Relaxed point defects in CdGe11Sc16 (P-4)

Each is one defect in a periodic cell, named by the atoms that it adds and removes. Nearby atoms may have rearranged, and its site needn't be the most stable one. Unless it was free, the lattice is the bulk crystal's, which may come from another functional.

Ge in place of one Cd atom (CdGe23Sc32, net moment 1.5 μB), relaxed in r2SCAN:
56
Lattice="-8.2564 -8.2564 0 -8.2564 0 8.2564 16.5129 16.5129 -16.5129" pbc="T T T"
Sc 8.763 8.839 -15.978
Sc 13.906 15.021 -15.017
Sc 10.896 10.998 -13.851
Ge 8.276 10.313 -13.421
Ge 6.169 7.22 -12.376
Ge 10.327 13.435 -12.38
Sc 11.808 15.949 -11.833
Sc 6.753 9.764 -10.867
Sc 9.763 10.868 -10.883
Ge 7.229 12.387 -10.319
Sc 1.507 5.649 -9.755
Sc 6.758 6.758 -9.762
Ge 4.131 6.205 -9.249
Sc 3.562 8.855 -8.929
Sc 4.695 11.823 -8.8
Ge 2.071 3.083 -8.258
Ge 6.182 9.285 -8.245
Sc 0.551 0.572 -7.685
Sc -0.551 3.583 -7.696
Ge 0.019 6.205 -7.217
Sc 2.639 5.52 -6.786
Sc 5.695 6.728 -6.77
Cd 3.1 8.259 -6.191
Ge 5.182 12.402 -6.183
Sc -2.561 1.533 -5.612
Ge 0.033 2.074 -5.152
Sc -0.557 4.688 -4.69
Sc 0.507 7.679 -4.66
Ge -2.075 -1.023 -4.137
Ge 2.07 5.2 -4.137
Sc -3.561 -3.561 -3.581
Sc -3.555 4.697 -3.556
Sc -4.695 -0.594 -3.452
Ge -4.125 2.056 -3.133
Sc -1.499 1.503 -2.62
Sc 1.499 2.637 -2.628
Ge -1.028 4.131 -2.063
Ge 1.02 8.252 -2.048
Sc -6.757 -2.632 -1.497
Sc -1.504 -1.503 -1.515
Ge -4.126 -2.065 -1.015
Sc -3.554 3.565 -0.569
Sc -4.706 0.57 -0.548
Ge -6.186 -5.195 0.012
Ge -2.088 1.041 -0.005
Sc -8.813 -4.682 0.565
Ge -8.223 -2.068 1.027
Sc -5.606 -2.612 1.498
Ge -5.156 0.002 2.066
Ge -3.075 4.116 2.058
Sc -10.863 -6.76 2.636
Sc -5.605 2.616 2.633
Sc -8.807 -3.578 3.571
Sc -7.705 -0.567 3.56
Ge -12.383 -6.186 5.147
Ge -7.237 0.01 6.179
